Relaxed structures from a DFT study of these cases:
- (1-ethyl-1,4-cyclohexadiene)(ethylbenzene)ruthenium adsorbed on a full inhibitor layer of butanal (bound by butanal → C4H7O* + ½ H2; 3.8 per nm²) on bare Ru(0001)
- the reaction [C4H7O]* + Ru(PhEt)(Et-chd) → [C4H7O]Ru(PhEt)* + Et-chd (Ru(PhEt)(Et-chd) = (1-ethyl-1,4-cyclohexadiene)(ethylbenzene)ruthenium) at a full inhibitor layer of butanal (bound by butanal → C4H7O* + ½ H2; 3.8 per nm²) on bare Ru(0001)
- the reaction Ru(PhEt)(Et-chd) → Ru(PhEt)* + Et-chd* (Ru(PhEt)(Et-chd) = (1-ethyl-1,4-cyclohexadiene)(ethylbenzene)ruthenium) at a full inhibitor layer of butanal (bound by butanal → C4H7O* + ½ H2; 3.8 per nm²) on bare Ru(0001)
- (1-ethyl-1,4-cyclohexadiene)(ethylbenzene)ruthenium adsorbed on a full inhibitor layer of butanal (bound by butanal → C4H7O* + ½ H2; 3.8 per nm²), less one molecule per cell, on bare Ru(0001)
- the reaction [C4H7O]* + Ru(PhEt)(Et-chd) → [C4H7O]Ru(PhEt)* + Et-chd (Ru(PhEt)(Et-chd) = (1-ethyl-1,4-cyclohexadiene)(ethylbenzene)ruthenium) at a full inhibitor layer of butanal (bound by butanal → C4H7O* + ½ H2; 3.8 per nm²), less one molecule per cell, on bare Ru(0001)
- the reaction Ru(PhEt)(Et-chd) → Ru(PhEt)* + Et-chd* (Ru(PhEt)(Et-chd) = (1-ethyl-1,4-cyclohexadiene)(ethylbenzene)ruthenium) at a full inhibitor layer of butanal (bound by butanal → C4H7O* + ½ H2; 3.8 per nm²), less one molecule per cell, on bare Ru(0001)

They can include metastable forms and reference structures, such as a clean host or a free molecule. Learned potentials proposed many of the starting structures, and made any amorphous part.

A slab (C40H64O6Ru101), relaxed in r2SCAN+rVV10 with the first 50 atoms held:
211
Lattice="13.485 0 0 -6.7425 11.6784 0 0 0 30" pbc="T T F"
Ru 0 1.557 6
Ru 2.697 1.557 6
Ru 5.394 1.557 6
Ru 8.091 1.557 6
Ru 10.788 1.557 6
Ru -1.349 3.893 6
Ru 1.348 3.893 6
Ru 4.045 3.893 6
Ru 6.742 3.893 6
Ru 9.439 3.893 6
Ru -2.697 6.229 6
Ru 0 6.229 6
Ru 2.697 6.229 6
Ru 5.394 6.229 6
Ru 8.091 6.229 6
Ru -4.046 8.564 6
Ru -1.349 8.564 6
Ru 1.348 8.564 6
Ru 4.045 8.564 6
Ru 6.742 8.564 6
Ru -5.394 10.9 6
Ru -2.697 10.9 6
Ru 0 10.9 6
Ru 2.697 10.9 6
Ru 5.394 10.9 6
Ru 1.348 0.779 8.126
Ru 4.045 0.779 8.126
Ru 6.742 0.779 8.126
Ru 9.439 0.779 8.126
Ru 12.136 0.779 8.126
Ru 0 3.114 8.126
Ru 2.697 3.114 8.126
Ru 5.394 3.114 8.126
Ru 8.091 3.114 8.126
Ru 10.788 3.114 8.126
Ru -1.349 5.45 8.126
Ru 1.348 5.45 8.126
Ru 4.045 5.45 8.126
Ru 6.742 5.45 8.126
Ru 9.439 5.45 8.126
Ru -2.697 7.786 8.126
Ru 0 7.786 8.126
Ru 2.697 7.786 8.126
Ru 5.394 7.786 8.126
Ru 8.091 7.786 8.126
Ru -4.046 10.121 8.126
Ru -1.349 10.121 8.126
Ru 1.348 10.121 8.126
Ru 4.045 10.121 8.126
Ru 6.742 10.121 8.126
Ru 5.397 1.55 10.249
Ru 2.686 1.557 10.232
Ru 8.084 1.56 10.242
Ru 10.8 1.553 10.221
Ru 9.439 3.879 10.246
Ru 5.396 6.215 10.244
Ru 8.071 6.236 10.237
Ru -1.349 8.558 10.238
Ru 4.041 8.563 10.245
Ru -2.691 10.882 10.233
Ru -0.015 10.907 10.246
Ru 2.691 10.89 10.228
Ru 5.387 10.899 10.243
Ru -0.004 1.562 10.266
Ru -1.346 3.883 10.268
Ru 1.347 3.89 10.26
Ru 4.043 3.884 10.252
Ru 6.731 3.891 10.299
Ru -2.7 6.237 10.262
Ru 0.004 6.217 10.257
Ru 2.683 6.232 10.264
Ru -4.054 8.556 10.276
Ru 1.343 8.554 10.256
Ru 6.746 8.55 10.252
Ru -5.409 10.895 10.264
Ru 3.999 0.73 12.323
Ru 9.394 0.731 12.335
Ru 1.35 0.772 12.298
Ru 6.769 0.786 12.296
Ru 12.148 0.787 12.272
Ru 2.759 3.115 12.296
Ru 5.328 3.099 12.329
Ru 8.144 3.108 12.292
Ru 10.727 3.112 12.316
Ru -1.375 5.438 12.272
Ru 1.32 5.434 12.339
Ru 4.039 5.446 12.275
Ru 9.434 5.453 12.279
Ru 0.014 7.767 12.309
Ru 2.704 7.8 12.313
Ru 8.099 7.768 12.343
Ru -4.072 10.11 12.284
Ru -1.316 10.119 12.304
Ru 1.354 10.118 12.261
Ru 6.668 10.138 12.323
Ru 4.096 10.159 12.275
Ru -0.036 3.094 12.393
Ru 6.719 5.415 12.39
Ru -2.666 7.76 12.374
Ru 5.311 7.76 12.377
O 3.908 2.787 14.139
O 9.476 2.852 14.121
H 3.165 8.518 14.13
O 5.247 9.999 14.09
C 2.83 0.585 14.213
H 1.852 1.145 14.23
C 7.988 6.105 14.219
H -0.26 7.997 14.213
C -1.291 8.541 14.184
C 8.392 0.645 14.286
H 7.402 1.166 14.329
C 9.529 1.516 14.349
H 8.963 5.514 14.26
C 4.081 7.861 14.281
O -1.24 9.84 14.337
H -4.185 10.053 14.273
C 3.968 1.451 14.365
O 1.027 5.185 14.362
O 8.087 7.414 14.356
C 5.255 8.674 14.383
C 0.809 3.885 14.465
H 1.24 10.192 14.519
C -0.463 3.272 14.576
C 6.806 5.386 14.576
C -2.382 7.704 14.572
H -1.314 3.942 14.677
H -1.157 5.963 14.695
H 12.421 1.185 14.786
H 1.676 3.281 14.75
H 3.539 5.813 14.81
H 10.384 1.171 14.928
H 7.542 3.396 14.915
H 6.043 6.068 14.928
C -3.974 10.941 14.941
H 4.794 1.117 14.997
H -3.228 8.22 15.019
H 6.082 8.349 15.016
C 1.698 11.036 15.079
H -2.827 5.681 15.192
C -2.008 6.403 15.235
H 2.745 10.759 15.24
H 5.851 3.644 15.323
C 3.785 6.769 15.297
H -2.99 10.707 15.349
C -0.607 1.996 15.377
C 6.845 4.101 15.365
H -6.057 10.987 15.535
H 0.385 1.626 15.65
H 1.707 7.299 15.585
H 4.659 6.595 15.93
C -5.071 10.882 15.996
H 3.201 4.185 16.186
C 2.615 7.19 16.183
H -0.103 11.396 16.216
H 11.069 2.631 16.401
C 0.946 11.157 16.4
H -5.044 9.923 16.517
C 12.056 2.229 16.643
H 1.804 0.004 16.73
C -1.581 6.605 16.691
H 2.835 8.145 16.669
C 7.266 4.35 16.815
H -0.708 7.259 16.753
H 8.272 4.777 16.854
H 8.124 0.269 17.017
C 2.97 3.573 17.049
H 2.429 6.445 16.959
H 0.978 10.22 16.96
H 4.946 2.697 17.12
H 11.925 1.301 17.205
H -1.324 5.649 17.155
H -0.931 2.95 17.294
H 0.979 4.376 17.32
H 6.587 5.041 17.32
H -2.387 7.059 17.273
H 7.276 3.417 17.386
H -2.155 11.294 17.374
C 3.965 2.717 17.579
C 1.726 3.686 17.693
H 4.958 6.108 18.31
C -2.198 11.187 18.46
C 3.702 1.86 18.695
H -3.168 10.752 18.71
C 1.472 2.882 18.845
H -1.419 10.482 18.759
H 5.726 1.256 18.933
C 4.728 0.863 19.148
Ru 3.313 4.021 19.247
H 2.968 7.291 19.219
C 2.428 1.932 19.29
C 4.524 5.799 19.256
H 0.531 2.978 19.373
H 6.068 4.333 19.727
C 3.514 6.691 19.949
C 5.148 4.806 20.054
H 4.662 0.74 20.233
H 2.206 1.318 20.156
C 2.62 5.615 20.526
H 1.545 5.764 20.574
H 3.945 7.382 20.694
C 3.229 4.611 21.323
C 4.732 4.739 21.507
H 1.416 3.662 21.935
H 5.126 3.835 21.977
H 5.051 5.599 22.122
C 2.435 3.804 22.311
H 2.878 2.808 22.415
H 1.924 5.469 23.608
C 2.389 4.483 23.683
H 3.396 4.62 24.083
H 1.821 3.891 24.402

A slab (C40H64O6Ru101), relaxed in r2SCAN+rVV10 with the first 50 atoms held:
211
Lattice="13.485 0 0 -6.7425 11.6784 0 0 0 30" pbc="T T F"
Ru 0 1.557 6
Ru 2.697 1.557 6
Ru 5.394 1.557 6
Ru 8.091 1.557 6
Ru 10.788 1.557 6
Ru -1.349 3.893 6
Ru 1.348 3.893 6
Ru 4.045 3.893 6
Ru 6.742 3.893 6
Ru 9.439 3.893 6
Ru -2.697 6.229 6
Ru 0 6.229 6
Ru 2.697 6.229 6
Ru 5.394 6.229 6
Ru 8.091 6.229 6
Ru -4.046 8.564 6
Ru -1.349 8.564 6
Ru 1.348 8.564 6
Ru 4.045 8.564 6
Ru 6.742 8.564 6
Ru -5.394 10.9 6
Ru -2.697 10.9 6
Ru 0 10.9 6
Ru 2.697 10.9 6
Ru 5.394 10.9 6
Ru 1.348 0.779 8.126
Ru 4.045 0.779 8.126
Ru 6.742 0.779 8.126
Ru 9.439 0.779 8.126
Ru 12.136 0.779 8.126
Ru 0 3.114 8.126
Ru 2.697 3.114 8.126
Ru 5.394 3.114 8.126
Ru 8.091 3.114 8.126
Ru 10.788 3.114 8.126
Ru -1.349 5.45 8.126
Ru 1.348 5.45 8.126
Ru 4.045 5.45 8.126
Ru 6.742 5.45 8.126
Ru 9.439 5.45 8.126
Ru -2.697 7.786 8.126
Ru 0 7.786 8.126
Ru 2.697 7.786 8.126
Ru 5.394 7.786 8.126
Ru 8.091 7.786 8.126
Ru -4.046 10.121 8.126
Ru -1.349 10.121 8.126
Ru 1.348 10.121 8.126
Ru 4.045 10.121 8.126
Ru 6.742 10.121 8.126
Ru 2.685 1.558 10.231
Ru 5.397 1.55 10.248
Ru 8.085 1.56 10.243
Ru 10.8 1.553 10.221
Ru 9.439 3.879 10.246
Ru 5.395 6.215 10.244
Ru 8.071 6.236 10.237
Ru -1.349 8.558 10.237
Ru 4.041 8.564 10.244
Ru -2.69 10.882 10.232
Ru -0.014 10.907 10.247
Ru 2.69 10.891 10.229
Ru 5.387 10.899 10.243
Ru -0.005 1.562 10.267
Ru -1.345 3.882 10.27
Ru 1.348 3.89 10.261
Ru 4.043 3.884 10.252
Ru 6.731 3.89 10.299
Ru -2.7 6.237 10.262
Ru 0.004 6.217 10.256
Ru 2.683 6.231 10.263
Ru -4.054 8.556 10.276
Ru 1.342 8.555 10.255
Ru 6.745 8.55 10.251
Ru -5.41 10.894 10.262
Ru 4.001 0.732 12.315
Ru 9.397 0.733 12.34
Ru 1.35 0.77 12.296
Ru 6.77 0.787 12.297
Ru 12.148 0.787 12.273
Ru 2.76 3.113 12.298
Ru 5.329 3.099 12.329
Ru 8.145 3.109 12.294
Ru 10.728 3.112 12.315
Ru -1.373 5.439 12.273
Ru 1.319 5.434 12.336
Ru 4.039 5.446 12.275
Ru 9.433 5.454 12.278
Ru 0.014 7.768 12.307
Ru 2.704 7.802 12.312
Ru 8.097 7.768 12.342
Ru -4.069 10.113 12.283
Ru -1.315 10.118 12.306
Ru 1.354 10.12 12.262
Ru 6.667 10.137 12.322
Ru 4.096 10.16 12.275
Ru -0.028 3.092 12.397
Ru 6.72 5.414 12.388
Ru -2.668 7.76 12.372
Ru 5.31 7.76 12.375
O 3.897 2.774 14.142
O 9.474 2.864 14.122
H 3.16 8.516 14.122
O 5.237 9.989 14.091
C 2.824 0.57 14.203
H 1.847 1.131 14.224
C 7.97 6.121 14.23
H -0.261 7.986 14.206
C -1.295 8.527 14.182
H -4.078 10.014 14.234
C 8.402 0.655 14.293
H 7.412 1.176 14.332
H 8.94 5.528 14.278
C 4.071 7.85 14.277
O -1.247 9.826 14.342
C 3.962 1.436 14.358
C 9.535 1.53 14.354
O 1.022 5.201 14.358
O 8.073 7.43 14.357
C 5.244 8.663 14.385
C 0.835 3.902 14.491
H 1.246 10.204 14.533
C -0.423 3.261 14.592
C 6.785 5.399 14.573
H -1.156 5.94 14.624
C -2.381 7.683 14.57
H -1.288 3.913 14.684
H 12.443 1.186 14.829
H 1.721 3.325 14.785
H 3.552 5.788 14.818
H 10.394 1.194 14.936
H 6.009 6.076 14.904
C -3.978 10.916 14.914
H 4.788 1.098 14.986
H 7.631 3.481 15.039
H -3.224 8.188 15.035
H 6.07 8.34 15.021
H -2.817 5.646 15.147
C 1.706 11.048 15.09
C -1.998 6.366 15.193
H 5.89 3.593 15.273
C 3.757 6.76 15.293
H 2.752 10.769 15.252
C -0.543 1.988 15.398
C 6.835 4.134 15.393
H -3.019 10.725 15.395
H -6.099 10.9 15.355
H 1.678 7.332 15.458
H 0.454 1.602 15.623
C -5.146 10.784 15.88
H 4.606 6.62 15.968
C 2.536 7.172 16.114
H -0.098 11.408 16.22
H -5.139 9.796 16.345
C 0.953 11.179 16.41
H 11.189 2.633 16.51
C -1.537 6.522 16.643
C 12.188 2.234 16.704
H 4.088 3.606 16.736
H -0.68 7.197 16.707
H 2.741 8.097 16.663
H -5.078 11.54 16.665
H 2.266 6.396 16.83
C 7.076 4.467 16.867
H 8.125 0.302 17.018
H 8.039 4.967 16.996
H 0.99 10.249 16.983
H -1.242 5.556 17.061
H -1.849 10.08 17.109
H 12.086 1.311 17.28
H -0.767 2.964 17.321
H 6.301 5.135 17.255
H -2.338 6.934 17.262
H 5.561 1.684 17.356
C 3.697 2.81 17.358
H 1.693 3.653 17.437
H 7.075 3.566 17.486
C 4.534 1.71 17.705
C 2.331 2.834 17.749
H -3.145 9.659 18.233
C -2.093 9.945 18.165
H 4.086 5.719 18.368
H -1.493 9.114 18.54
C 4.061 0.693 18.554
C 1.848 1.836 18.61
H -0.766 11.501 18.869
H 0.827 1.866 18.969
C -1.817 11.216 18.971
C 2.726 0.805 19.052
H 2.516 5.874 19.145
H 3.74 8.042 19.247
C 3.594 5.87 19.336
H 5.931 4.412 19.463
Ru 3.7 2.692 19.559
H 2.366 0.064 19.758
C 4.01 7.223 19.918
H -1.989 11.015 20.032
H 5.09 7.256 20.081
C 5.204 4.101 20.206
C 3.936 4.731 20.252
H 3.524 7.403 20.879
H 6.54 2.727 21.186
C 5.646 3.309 21.417
H 2.131 4.906 21.41
C 4.442 2.402 21.549
C 3.153 4.542 21.539
C 3.173 3.031 21.612
H 4.564 1.376 21.883
H 2.31 2.493 21.992
H 5.867 3.917 22.312
H 3.58 5.054 22.419

A slab (C24H42O6Ru100), relaxed in r2SCAN+rVV10 with the first 50 atoms held:
172
Lattice="13.485 0 0 -6.7425 11.6784 0 0 0 25" pbc="T T F"
Ru 0 1.557 6
Ru 2.697 1.557 6
Ru 5.394 1.557 6
Ru 8.091 1.557 6
Ru 10.788 1.557 6
Ru -1.349 3.893 6
Ru 1.348 3.893 6
Ru 4.045 3.893 6
Ru 6.742 3.893 6
Ru 9.439 3.893 6
Ru -2.697 6.229 6
Ru 0 6.229 6
Ru 2.697 6.229 6
Ru 5.394 6.229 6
Ru 8.091 6.229 6
Ru -4.046 8.564 6
Ru -1.349 8.564 6
Ru 1.348 8.564 6
Ru 4.045 8.564 6
Ru 6.742 8.564 6
Ru -5.394 10.9 6
Ru -2.697 10.9 6
Ru 0 10.9 6
Ru 2.697 10.9 6
Ru 5.394 10.9 6
Ru 1.348 0.779 8.126
Ru 4.045 0.779 8.126
Ru 6.742 0.779 8.126
Ru 9.439 0.779 8.126
Ru 12.136 0.779 8.126
Ru 0 3.114 8.126
Ru 2.697 3.114 8.126
Ru 5.394 3.114 8.126
Ru 8.091 3.114 8.126
Ru 10.788 3.114 8.126
Ru -1.349 5.45 8.126
Ru 1.348 5.45 8.126
Ru 4.045 5.45 8.126
Ru 6.742 5.45 8.126
Ru 9.439 5.45 8.126
Ru -2.697 7.786 8.126
Ru 0 7.786 8.126
Ru 2.697 7.786 8.126
Ru 5.394 7.786 8.126
Ru 8.091 7.786 8.126
Ru -4.046 10.121 8.126
Ru -1.349 10.121 8.126
Ru 1.348 10.121 8.126
Ru 4.045 10.121 8.126
Ru 6.742 10.121 8.126
Ru 5.397 1.549 10.249
Ru 2.687 1.558 10.233
Ru 8.085 1.56 10.243
Ru 10.8 1.553 10.222
Ru 9.439 3.879 10.246
Ru 5.395 6.215 10.244
Ru 8.072 6.236 10.237
Ru -1.349 8.558 10.236
Ru 4.041 8.564 10.245
Ru -2.69 10.883 10.232
Ru -0.014 10.908 10.247
Ru 2.69 10.891 10.229
Ru 5.387 10.899 10.243
Ru -0.004 1.562 10.267
Ru -1.346 3.882 10.27
Ru 1.348 3.889 10.261
Ru 4.042 3.883 10.252
Ru 6.73 3.89 10.299
Ru -2.7 6.236 10.261
Ru 0.004 6.217 10.256
Ru 2.683 6.232 10.263
Ru 6.745 8.55 10.252
Ru -4.055 8.556 10.275
Ru 1.343 8.555 10.256
Ru -5.41 10.895 10.263
Ru 4.002 0.73 12.325
Ru 9.397 0.734 12.341
Ru 1.35 0.77 12.297
Ru 6.77 0.786 12.298
Ru 12.148 0.787 12.273
Ru 2.76 3.111 12.3
Ru 5.33 3.101 12.328
Ru 8.145 3.109 12.294
Ru 10.727 3.112 12.316
Ru -1.374 5.438 12.272
Ru 1.318 5.436 12.336
Ru 4.04 5.446 12.274
Ru 9.434 5.453 12.277
Ru 0.014 7.768 12.306
Ru 2.704 7.8 12.312
Ru 8.098 7.767 12.343
Ru -4.069 10.111 12.282
Ru -1.316 10.118 12.305
Ru 1.354 10.119 12.262
Ru 6.668 10.138 12.322
Ru 4.095 10.159 12.275
Ru -0.028 3.094 12.394
Ru 6.721 5.415 12.388
Ru -2.669 7.759 12.369
Ru 5.309 7.76 12.375
O 9.463 2.866 14.121
H 3.155 8.506 14.13
O 5.235 9.991 14.092
C 2.833 0.569 14.212
H 1.849 1.119 14.22
O 3.879 2.786 14.15
C 7.974 6.109 14.231
H -0.26 7.984 14.203
C -1.293 8.528 14.174
C 8.392 0.655 14.29
H 7.4 1.175 14.331
H 8.941 5.514 14.28
C 4.071 7.849 14.28
O -1.242 9.826 14.337
H -4.086 10.024 14.26
C 3.957 1.452 14.373
C 9.524 1.532 14.357
O 1.015 5.216 14.36
O 8.077 7.419 14.356
C 5.243 8.665 14.384
C 0.831 3.919 14.501
H 1.242 10.202 14.516
C -0.424 3.27 14.585
C 6.784 5.397 14.574
H -1.167 5.937 14.629
C -2.383 7.686 14.561
H -1.296 3.914 14.677
H 12.414 1.206 14.816
H 1.717 3.346 14.802
H 3.552 5.788 14.825
H 10.378 1.201 14.948
H 6.015 6.083 14.898
C -3.963 10.922 14.937
H 4.785 1.13 15.008
H 7.586 3.459 15.028
H -3.226 8.194 15.023
H 6.07 8.342 15.019
C 1.698 11.044 15.08
H -2.826 5.658 15.165
C -2.002 6.374 15.198
H 2.746 10.768 15.24
H 5.846 3.612 15.263
C 3.777 6.755 15.298
C -0.54 1.991 15.379
C 6.804 4.127 15.386
H -2.996 10.724 15.402
H -6.077 10.921 15.417
H 1.7 7.307 15.549
H 0.456 1.584 15.56
H 4.645 6.604 15.943
C -5.115 10.808 15.925
C 2.59 7.168 16.166
H -0.107 11.38 16.222
H -5.105 9.827 16.405
C 0.946 11.156 16.403
H 11.248 2.655 16.562
C -1.532 6.547 16.643
C -1.242 2.226 16.715
H -0.671 7.219 16.692
H 2.808 8.102 16.691
H -5.037 11.575 16.701
C 7.046 4.433 16.867
H 2.363 6.397 16.905
H 8.115 0.273 17.019
H 8.012 4.925 17.007
H 0.994 10.219 16.962
H -1.237 5.587 17.072
H 12.133 1.293 17.273
H -0.671 2.926 17.33
H 6.274 5.095 17.268
H -2.327 6.97 17.262
H 7.043 3.516 17.461

A slab (C32H52O6Ru101), relaxed in r2SCAN+rVV10 with the first 50 atoms held:
191
Lattice="13.485 0 0 -6.7425 11.6784 0 0 0 30" pbc="T T F"
Ru 0 1.557 6
Ru 2.697 1.557 6
Ru 5.394 1.557 6
Ru 8.091 1.557 6
Ru 10.788 1.557 6
Ru -1.349 3.893 6
Ru 1.348 3.893 6
Ru 4.045 3.893 6
Ru 6.742 3.893 6
Ru 9.439 3.893 6
Ru -2.697 6.229 6
Ru 0 6.229 6
Ru 2.697 6.229 6
Ru 5.394 6.229 6
Ru 8.091 6.229 6
Ru -4.046 8.564 6
Ru -1.349 8.564 6
Ru 1.348 8.564 6
Ru 4.045 8.564 6
Ru 6.742 8.564 6
Ru -5.394 10.9 6
Ru -2.697 10.9 6
Ru 0 10.9 6
Ru 2.697 10.9 6
Ru 5.394 10.9 6
Ru 1.348 0.779 8.126
Ru 4.045 0.779 8.126
Ru 6.742 0.779 8.126
Ru 9.439 0.779 8.126
Ru 12.136 0.779 8.126
Ru 0 3.114 8.126
Ru 2.697 3.114 8.126
Ru 5.394 3.114 8.126
Ru 8.091 3.114 8.126
Ru 10.788 3.114 8.126
Ru -1.349 5.45 8.126
Ru 1.348 5.45 8.126
Ru 4.045 5.45 8.126
Ru 6.742 5.45 8.126
Ru 9.439 5.45 8.126
Ru -2.697 7.786 8.126
Ru 0 7.786 8.126
Ru 2.697 7.786 8.126
Ru 5.394 7.786 8.126
Ru 8.091 7.786 8.126
Ru -4.046 10.121 8.126
Ru -1.349 10.121 8.126
Ru 1.348 10.121 8.126
Ru 4.045 10.121 8.126
Ru 6.742 10.121 8.126
Ru 2.695 1.549 10.248
Ru 5.378 1.55 10.244
Ru 8.082 1.558 10.234
Ru 10.793 1.553 10.226
Ru 4.046 3.89 10.247
Ru 9.439 3.882 10.246
Ru 5.393 6.219 10.241
Ru 8.075 6.241 10.232
Ru 6.75 8.55 10.249
Ru -1.348 8.556 10.233
Ru 4.038 8.561 10.243
Ru -2.69 10.893 10.229
Ru -0.019 10.906 10.242
Ru 2.688 10.89 10.222
Ru 5.389 10.899 10.237
Ru -0.002 1.572 10.265
Ru -1.342 3.873 10.292
Ru 1.349 3.888 10.263
Ru 6.738 3.899 10.275
Ru -2.696 6.236 10.26
Ru 0.012 6.203 10.285
Ru 2.675 6.227 10.281
Ru -4.048 8.56 10.275
Ru 1.343 8.552 10.253
Ru -5.404 10.894 10.258
Ru 1.334 0.748 12.294
Ru 9.377 0.742 12.339
Ru 6.745 0.789 12.296
Ru 12.136 0.778 12.269
Ru 2.771 3.118 12.303
Ru 5.388 3.111 12.276
Ru 8.148 3.108 12.282
Ru 10.74 3.128 12.307
Ru -1.368 5.437 12.289
Ru 4.047 5.434 12.275
Ru 9.434 5.449 12.277
Ru 0.026 7.765 12.317
Ru 2.703 7.794 12.31
Ru 8.107 7.768 12.343
Ru -4.064 10.121 12.283
Ru -1.323 10.114 12.301
Ru 1.352 10.117 12.255
Ru 6.67 10.132 12.312
Ru 4.094 10.171 12.266
Ru 4.002 0.797 12.415
Ru 1.34 5.426 12.387
Ru 6.714 5.422 12.385
Ru -2.666 7.748 12.372
Ru 5.311 7.764 12.368
Ru -0.055 3.087 12.529
H 1.186 2.818 13.843
H 3.206 8.625 14.079
O 5.287 10.029 14.079
C 2.724 0.417 14.178
C 8.184 0.58 14.193
H 1.67 0.841 14.222
H 7.145 1.049 14.218
O 9.159 2.854 14.162
C 7.948 6.048 14.221
C 4.083 7.921 14.24
H -0.242 7.966 14.187
C -1.292 8.492 14.158
H -3.935 9.854 14.207
H 8.899 5.431 14.282
O -1.266 9.789 14.335
C 3.689 1.479 14.406
C 9.247 1.527 14.363
O 3.242 2.795 14.399
O 8.085 7.361 14.352
C 5.281 8.698 14.353
H 11.855 1.106 14.495
H -1.132 5.861 14.521
H 1.13 10.112 14.503
C -0.786 3.116 14.621
C 0.595 3.542 14.637
C 6.721 5.397 14.571
C -2.355 7.62 14.553
H 6.91 3.242 14.743
O 1.113 4.782 14.68
H 3.553 5.872 14.821
H -1.544 3.852 14.87
H 6.009 6.137 14.915
C -3.981 10.758 14.886
H 10.048 1.202 15.014
H -3.199 8.092 15.048
H 6.094 8.356 14.997
C 1.53 11 15.034
H 4.521 1.292 15.09
H -2.78 5.587 15.113
C -1.947 6.294 15.136
C 12.429 1.739 15.201
H 1.645 7.438 15.234
H -6.116 10.611 15.221
H 2.587 10.788 15.229
H -0.11 1.212 15.337
C 6.606 4.1 15.345
C 3.719 6.865 15.266
H -3.029 10.654 15.413
H 5.54 3.956 15.561
C -5.185 10.491 15.782
H 4.53 6.761 15.99
C 2.444 7.315 15.971
Ru 2.11 3.434 16.056
H -0.305 11.331 16.127
H -5.156 9.465 16.156
C 0.75 11.142 16.338
H 10.769 2.414 16.438
H 8.5 4.094 16.382
C 11.66 1.787 16.523
H 2.6 8.273 16.476
C 7.437 4.106 16.63
C -1.413 6.416 16.564
H -0.545 7.079 16.596
H -5.204 11.169 16.636
H 2.102 6.578 16.69
H 11.35 0.785 16.832
H 7.891 0.295 16.928
H -1.105 5.438 16.943
H 0.81 10.23 16.937
H 3.148 0.887 17.093
H 7.229 3.225 17.246
H 7.245 4.997 17.236
H -2.179 6.822 17.229
H -1.217 2.207 17.321
C 2.8 1.863 17.404
H 4.783 2.742 17.359
H 0.715 1.281 17.479
H 5.136 5.259 17.505
C 1.421 2.092 17.599
C 3.732 2.927 17.555
C 0.972 3.404 17.911
C 3.318 4.222 17.899
H -0.079 3.625 18.028
C 1.914 4.448 18.01
H 3.844 6.274 18.132
C 4.314 5.293 18.222
H 1.553 5.452 18.204
C 4.869 5.116 19.638
H 5.382 4.158 19.734
H 5.582 5.908 19.875
H 4.068 5.144 20.379
